Relaxed point defects in Er2RhSi3 (P63/mmc)

Each is one defect in a periodic cell, named by the atoms that it adds and removes. Nearby atoms may have rearranged, and its site needn't be the most stable one. Unless it was free, the lattice is the bulk crystal's, which may come from another functional.

One Er vacancy (Er23Rh12Si36), relaxed in r2SCAN:
71
Lattice="8.1001 0 -7.7936 -4.0501 7.0149 -7.7936 4.0501 7.0149 7.7936" pbc="T T T"
Er 4.05 7.015 -9.755
Er 5.978 3.452 -9.742
Er 0 7.127 -9.742
Er 6.172 10.467 -9.742
Si 6.083 1.165 -7.766
Si 8.1 2.33 -7.773
Si 4.051 4.673 -7.796
Si -2.032 5.85 -7.773
Si 2.022 5.842 -7.801
Si 6.08 5.845 -7.801
Si -2.033 8.179 -7.766
Si 2.021 8.185 -7.796
Si 6.078 8.187 -7.796
Si 4.048 9.357 -7.801
Si 8.1 11.7 -7.766
Si 6.082 12.865 -7.773
Rh 4.054 2.337 -7.555
Rh -0.003 9.35 -7.555
Rh 8.099 9.357 -7.555
Er 1.931 3.562 -5.845
Er 6.166 3.572 -5.845
Er 0.01 6.904 -5.845
Er 8.1 6.907 -5.845
Er 4.05 7.015 -5.828
Er 2.119 10.577 -5.845
Er 5.974 10.569 -5.845
Rh 4.053 2.336 -4.135
Rh -0.004 9.352 -4.135
Rh 8.101 9.357 -4.135
Si 2.029 1.171 -3.894
Si 6.083 1.164 -3.924
Si 0.002 2.342 -3.89
Si 8.1 2.33 -3.918
Si 4.05 4.669 -3.896
Si -2.032 5.85 -3.918
Si 2.021 5.841 -3.893
Si 6.081 5.844 -3.893
Si 10.121 5.845 -3.89
Si -2.033 8.18 -3.924
Si 2.019 8.188 -3.896
Si 6.081 8.188 -3.896
Si 10.122 8.187 -3.894
Si 4.048 9.359 -3.893
Si -0.001 11.688 -3.894
Si 8.101 11.7 -3.924
Si 2.028 12.857 -3.89
Si 6.082 12.865 -3.918
Rh -0.001 4.677 -3.66
Rh 8.1 4.676 -3.66
Rh 4.051 11.692 -3.66
Er 5.983 3.443 -1.951
Er -0.01 7.127 -1.951
Er 6.177 10.475 -1.951
Er 2.117 3.443 -1.946
Er 4.05 7.015 -1.948
Er 8.11 7.127 -1.946
Er 1.923 10.475 -1.946
Rh 0 4.676 -0.237
Rh 8.101 4.677 -0.237
Rh 4.049 11.692 -0.237
Si 4.05 4.669 0
Si 2.019 5.844 -0.003
Si 6.079 5.841 -0.003
Si 2.019 8.188 0
Si 6.081 8.188 0
Si 4.052 9.359 -0.003
Er 1.934 3.572 1.948
Er 8.09 6.904 1.948
Er 4.05 7.015 1.931
Er 2.126 10.569 1.948
Er 4.05 7.015 5.859
